Relaxed crystal structures

Hf2Fe3Co (R-3m), relaxed in r2SCAN:
{"group": "R-3m", "cell": {"a": 4.967, "c": 12.081}, "sites": [["Hf", "6c", 0, 0, 0.3747], ["Fe", "9d", 0.5, 0, 0.5], ["Co", "3a", 0, 0, 0]]}

MnCoGe (Pnma), relaxed in r2SCAN:
{"group": "Pnma", "cell": {"a": 5.903, "b": 3.828, "c": 6.89}, "sites": [["Mn", "4c", 0.0147, 0.25, 0.694], ["Co", "4c", 0.161, 0.25, 0.058], ["Ge", "4c", 0.2707, 0.25, 0.382]]}

Gd6CoTe2 (P-62m), relaxed in r2SCAN:
{"group": "P-62m", "cell": {"a": 8.471, "c": 3.978}, "sites": [["Gd", "3f", 0.5924, 0, 0], ["Gd", "3g", 0.2377, 0, 0.5], ["Co", "1a", 0, 0, 0], ["Te", "2d", "1/3", "2/3", 0.5]]}

Y2Fe3Co (R-3m), relaxed in r2SCAN:
{"group": "R-3m", "cell": {"a": 5.202, "c": 12.623}, "sites": [["Y", "6c", 0, 0, 0.3745], ["Fe", "9d", 0.5, 0, 0.5], ["Co", "3a", 0, 0, 0]]}

MnFeCoSi (F-43m), relaxed in r2SCAN:
{"group": "F-43m", "cell": {"a": 5.563}, "sites": [["Si", "4a", 0, 0, 0], ["Mn", "4b", 0.5, 0.5, 0.5], ["Fe", "4c", 0.25, 0.25, 0.25], ["Co", "4d", 0.75, 0.75, 0.75]]}

TiFeCo4Ge2 (I41/amd), relaxed in r2SCAN:
{"group": "I4_1/amd", "origin": 1, "cell": {"a": 5.739, "c": 11.584}, "sites": [["Fe", "4a", 0, 0, 0], ["Ti", "4b", 0, 0, 0.5], ["Ge", "8e", 0, 0, 0.2537], ["Co", "16f", 0.2421, 0.25, 0.125]]}

TiMnCo4Ge2 (I41/amd), relaxed in r2SCAN:
{"group": "I4_1/amd", "origin": 1, "cell": {"a": 5.748, "c": 11.515}, "sites": [["Mn", "4a", 0, 0, 0], ["Ti", "4b", 0, 0, 0.5], ["Ge", "8e", 0, 0, 0.2516], ["Co", "16f", 0.249, 0.25, 0.125]]}

VMnCo4Ge2 (I41/amd), relaxed in r2SCAN:
{"group": "I4_1/amd", "origin": 1, "cell": {"a": 5.697, "c": 11.516}, "sites": [["Mn", "4a", 0, 0, 0], ["V", "4b", 0, 0, 0.5], ["Ge", "8e", 0, 0, 0.2481], ["Co", "16f", 0.2572, 0.25, 0.125]]}

VMnCo4Ge2 (R-3m), relaxed in r2SCAN:
{"group": "R-3m", "cell": {"a": 4.044, "c": 19.763}, "sites": [["Mn", "3a", 0, 0, 0], ["V", "3b", 0, 0, 0.5], ["Ge", "6c", 0, 0, 0.2508], ["Co", "6c", 0, 0, 0.1261], ["Co", "6c", 0, 0, 0.3765]]}

VMnCo4Ge2 (Amm2), relaxed in r2SCAN:
{"group": "Amm2", "cell": {"a": 4.048, "b": 5.608, "c": 8.297}, "sites": [["Ge", "2a", 0, 0, 0.3333], ["Mn", "2a", 0, 0, 0.8448], ["Co", "4d", 0, 0.2504, 0.5904], ["Ge", "2b", 0.5, 0, 0.6179], ["V", "2b", 0.5, 0, 0.0986], ["Co", "4e", 0.5, 0.2413, 0.3578]]}

VMnCo4Ge2 (Amm2), no spin, relaxed in r2SCAN:
{"group": "Amm2", "cell": {"a": 4.033, "b": 5.072, "c": 8.782}, "sites": [["Ge", "2a", 0, 0, 0.3333], ["Mn", "2a", 0, 0, 0.8301], ["Co", "4d", 0, 0.2491, 0.5776], ["Ge", "2b", 0.5, 0, 0.6481], ["V", "2b", 0.5, 0, 0.1363], ["Co", "4e", 0.5, 0.2554, 0.396]]}

VMnCo4Ge2 (P4/mmm), relaxed in r2SCAN:
{"group": "P4/mmm", "cell": {"a": 4.069, "c": 5.651}, "sites": [["Mn", "1a", 0, 0, 0], ["Ge", "1c", 0.5, 0.5, 0], ["V", "1d", 0.5, 0.5, 0.5], ["Ge", "1b", 0, 0, 0.5], ["Co", "4i", 0, 0.5, 0.2576]]}
